Relaxed surfaces of ZnO (P63mc)

Miller indices refer to the conventional cell with roughly a = 3.2 Å, c = 5.2 Å. A slab's termination, or an adsorbate's site, needn't be the most stable one. Unless it was free, the lattice is the bulk crystal's, which may come from another functional.

A (10-10) slab with H2O added as an adsorbate (2 H, 13 O and 12 Zn atoms), relaxed in r2SCAN with the first 8 atoms held:
27
Lattice="3.2352 5.2108 0 -3.2352 5.2108 0 0 0 20.4774" pbc="T T F"
O -1.617 7.178 5.721
O 1.618 7.172 5.718
Zn -1.623 5.371 6.083
Zn 1.613 5.365 6.087
Zn -0.003 2.587 6.511
Zn 0.002 7.797 6.51
O -0.005 4.548 6.693
O -0.001 9.759 6.693
O 0 1.933 8.472
O -0.001 7.16 8.491
Zn -0.003 5.197 8.619
Zn -0.004 10.393 8.62
Zn -1.636 7.778 9.376
Zn 1.636 7.775 9.376
O -1.621 4.54 9.489
O 1.615 4.542 9.49
O -1.615 7.161 11.294
O 1.623 7.152 11.292
Zn -1.57 5.184 11.404
Zn 1.556 5.176 11.412
Zn 0.008 7.974 11.866
Zn -0.004 2.649 12.205
O -0.01 4.526 12.276
O -0.004 9.805 12.265
H -0.014 0.45 13.341
O -0.054 1.368 13.817
H 0.684 1.399 14.431

A (10-10) slab with NH3 added as an adsorbate (3 H, 1 N, 12 O and 12 Zn atoms), relaxed in r2SCAN with the first 8 atoms held:
28
Lattice="3.2352 5.2108 0 -3.2352 5.2108 0 0 0 20.4774" pbc="T T F"
O -1.617 7.178 5.721
O 1.618 7.172 5.718
Zn -1.623 5.371 6.083
Zn 1.613 5.365 6.087
Zn -0.003 2.587 6.511
Zn 0.002 7.797 6.51
O -0.005 4.548 6.693
O -0.001 9.759 6.693
O -0.002 1.927 8.465
O -0.001 7.164 8.496
Zn -0.003 5.202 8.62
Zn -0.002 10.387 8.621
Zn -1.593 2.566 9.375
Zn 1.59 2.567 9.373
O -1.618 4.541 9.49
O 1.613 4.541 9.489
O -1.644 7.159 11.291
O 1.641 7.158 11.291
Zn -1.586 5.179 11.412
Zn 1.585 5.178 11.412
Zn -0.003 7.955 11.812
Zn -0.003 2.684 12.237
O -0.001 4.572 12.288
O 0 9.767 12.265
H 0.002 0.546 13.513
N -0.003 1.503 13.938
H -0.823 1.591 14.525
H 0.812 1.6 14.53

A (10-10) slab (12 O and 12 Zn atoms), relaxed in r2SCAN with the first 8 atoms held:
24
Lattice="3.2352 5.2108 0 -3.2352 5.2108 0 0 0 20.4774" pbc="T T F"
O -1.617 7.178 5.721
O 1.618 7.172 5.718
Zn -1.623 5.371 6.083
Zn 1.613 5.365 6.087
Zn -0.003 2.587 6.511
Zn 0.002 7.797 6.51
O -0.005 4.548 6.693
O -0.001 9.759 6.693
O -0.002 1.935 8.479
O -0.002 7.145 8.479
Zn -0.003 5.182 8.631
Zn -0.002 10.393 8.632
Zn -1.62 7.788 9.343
Zn 1.615 7.788 9.344
O -1.619 4.541 9.498
O 1.615 4.541 9.497
O -1.621 7.156 11.284
O 1.616 7.155 11.284
Zn -1.619 5.194 11.465
Zn 1.618 5.194 11.465
Zn -0.004 2.766 11.893
Zn -0.004 7.974 11.892
O 0 4.574 12.257
O 0 9.781 12.256
